Relaxed surfaces of AgHg2AlSe4 (I-42m)

Miller indices refer to the conventional cell with roughly a = 6.1 Å, c = 11.8 Å. A slab's termination, or an adsorbate's site, needn't be the most stable one. Unless it was free, the lattice is the bulk crystal's, which may come from another functional.

A (001) slab (3 Ag, 3 Al, 6 Hg and 12 Se atoms), relaxed in r2SCAN+rVV10:
24
Lattice="6.0653 0 0 0 6.0653 0 0 0 31.7239" pbc="T T F"
Hg 0 3.033 8.505
Se 1.895 1.475 8.637
Se 4.17 4.59 8.637
Ag 0 0 9.9
Al 3.033 3.033 10.101
Se 4.495 1.629 11.399
Se 1.57 4.436 11.399
Hg 3.033 0 12.906
Hg 0 3.033 13.035
Se 1.433 1.394 14.54
Se 4.632 4.671 14.54
Al 0 0 15.862
Ag 3.033 3.033 15.862
Se 4.632 1.394 17.184
Se 1.433 4.671 17.184
Hg 0 3.033 18.689
Hg 3.033 0 18.818
Se 1.57 1.629 20.325
Se 4.495 4.436 20.325
Al 3.033 3.033 21.623
Ag 0 0 21.824
Se 4.17 1.475 23.087
Se 1.895 4.59 23.087
Hg 0 3.033 23.219

A (001) slab (3 Ag, 3 Al, 6 Hg and 12 Se atoms), relaxed in r2SCAN+rVV10 with the first 12 atoms held:
24
Lattice="6.0653 0 0 0 6.0653 0 0 0 30.4037" pbc="T T F"
Se 1.413 1.413 11.654
Se 4.652 4.652 11.654
Al 0 0 12.975
Ag 3.033 3.033 12.975
Se 4.652 1.413 14.295
Se 1.413 4.652 14.295
Hg 3.033 0 15.862
Hg 0 3.033 15.862
Se 1.619 1.619 17.429
Se 4.446 4.446 17.429
Ag 0 0 18.749
Al 3.033 3.033 18.749
Al 3.033 3.033 6.658
Ag 0 0 8.144
Se 4.331 1.735 8.469
Se 1.735 4.331 8.469
Hg 3.033 0 10.073
Hg 0 3.033 10.073
Se 4.429 1.636 20.066
Se 1.636 4.429 20.066
Hg 3.033 0 21.664
Hg 0 3.033 21.664
Se 0.843 0.843 23.099
Se 5.222 5.222 23.099

A (101) slab (6 Ag, 6 Al, 12 Hg and 24 Se atoms), relaxed in r2SCAN+rVV10:
48
Lattice="6.0653 0 0 0 13.045 0 0 0 30.5094" pbc="T T F"
Se 4.911 4.676 7.819
Se 1.871 10.847 7.892
Ag 6.047 12.373 8.352
Hg 3.071 3.691 9.075
Se 1.511 6.86 9.108
Se 4.099 0.604 9.217
Hg 0.308 9.18 9.198
Al 6.02 5.174 9.831
Al 3.004 11.615 9.844
Se 1.176 3.202 10.606
Se 4.368 9.793 10.682
Hg 5.931 0.683 11.082
Hg 2.903 7.547 11.207
Se 4.67 5.662 11.766
Se 1.678 12.045 11.831
Ag 3.007 3.7 12.439
Ag 6.036 10.201 12.722
Se 4.748 1.847 13.27
Se 1.61 8.265 13.432
Hg 0.027 6.174 13.947
Hg 3.022 0.046 13.964
Se 1.479 4.071 14.606
Se 4.316 10.738 14.635
Al 0.006 2.286 15.239
Al 3.038 8.821 15.271
Se 1.283 0.369 15.874
Se 4.511 7.036 15.904
Hg 6.055 11.062 16.545
Hg 3.06 4.934 16.563
Se 4.642 2.842 17.078
Se 1.715 9.26 17.24
Ag 3.004 0.907 17.787
Ag 6.04 7.407 18.07
Se 1.637 5.446 18.743
Se 4.71 12.108 18.678
Hg 5.936 3.56 19.302
Hg 2.898 10.424 19.427
Se 1.336 1.314 19.828
Se 4.209 7.905 19.903
Al 2.987 5.934 20.679
Al 6.037 12.538 20.665
Hg 3.34 1.928 21.311
Se 1.067 10.503 21.293
Se 4.544 4.247 21.401
Hg 0.038 7.416 21.435
Ag 3.015 11.779 22.158
Se 4.904 0.261 22.617
Se 1.879 6.431 22.69
